Relaxed structures: Fm-3m Al(100) on Fm-3m HgPo(100)

5 cells of Al(100) on 2 of HgPo(100), with [031] along [001]; the film is strained by −1.1% and −1.1% in the plane and +1.4% along its normal. The learned potential PET-MAD placed the film on the substrate, for up to three pairs of terminations. DFT then relaxed up to 6 Å on each side of the interface, with the rest of the substrate held and the rest of the film rigid, and the same atoms of each slab alone.

The interface (Al30Hg8Po8), relaxed in r2SCAN+rVV10:
46
Lattice="4.3998 4.3998 0 -4.3998 4.3998 0 0 0 35.84" pbc="T T F"
Po -0.007 4.396 6.838
Po 4.393 4.396 6.838
Hg -2.205 6.592 6.89
Hg 2.195 6.592 6.89
Hg -4.382 4.401 10.012
Hg 0.018 4.401 10.012
Po -2.184 2.201 10.069
Po -2.184 6.601 10.069
Hg -2.182 2.197 13.046
Hg -2.183 6.6 13.045
Po -4.382 4.398 13.262
Po 0.014 4.402 13.312
Hg -4.363 4.392 16.239
Po -2.171 2.188 16.32
Po 2.186 2.239 16.319
Hg -0.024 4.44 16.376
Al 0.959 2.646 18.935
Al -1.648 3.474 18.92
Al -4.34 4.361 18.948
Al 1.783 5.261 18.924
Al -0.829 6.077 18.909
Al -0.825 1.723 20.907
Al 2.706 3.474 20.91
Al -2.575 5.252 20.902
Al 0.952 7.004 20.904
Al 0.063 4.368 20.96
Al 0.942 2.593 22.934
Al -1.71 3.485 22.933
Al -4.336 4.365 22.949
Al 1.834 5.245 22.934
Al -0.819 6.136 22.934
Al -0.818 1.725 24.973
Al 2.702 3.485 24.973
Al 0.062 4.365 24.973
Al -2.578 5.245 24.973
Al 0.942 7.005 24.973
Al 0.941 2.605 27.005
Al -1.699 3.485 27.005
Al -4.339 4.365 27.005
Al 1.821 5.245 27.005
Al -0.819 6.125 27.005
Al -0.818 1.723 29.05
Al 2.701 3.483 29.05
Al 0.062 4.363 29.05
Al -2.578 5.243 29.05
Al 0.941 7.003 29.05

The strained slab of Fm-3m Al(100) alone (Al30), relaxed in r2SCAN+rVV10:
30
Lattice="4.3998 4.3998 0 -4.3998 4.3998 0 0 0 24" pbc="T T F"
Al 0.941 2.604 7.058
Al -1.699 3.484 7.058
Al -4.339 4.364 7.058
Al 1.821 5.244 7.058
Al -0.819 6.124 7.058
Al -0.819 1.724 9.06
Al 2.701 3.484 9.06
Al 0.061 4.364 9.06
Al -2.579 5.244 9.06
Al 0.941 7.004 9.06
Al 0.941 2.604 11.04
Al -1.699 3.484 11.04
Al -4.339 4.364 11.04
Al 1.821 5.244 11.04
Al -0.819 6.124 11.04
Al -0.819 1.724 13.016
Al 2.701 3.484 13.016
Al 0.061 4.364 13.016
Al -2.579 5.244 13.016
Al 0.941 7.004 13.016
Al 0.939 2.604 15.048
Al -1.701 3.484 15.048
Al -4.34 4.364 15.048
Al 1.819 5.244 15.048
Al -0.82 6.124 15.048
Al -0.82 1.722 17.094
Al 2.7 3.482 17.094
Al 0.06 4.362 17.094
Al -2.58 5.242 17.094
Al 0.94 7.002 17.094
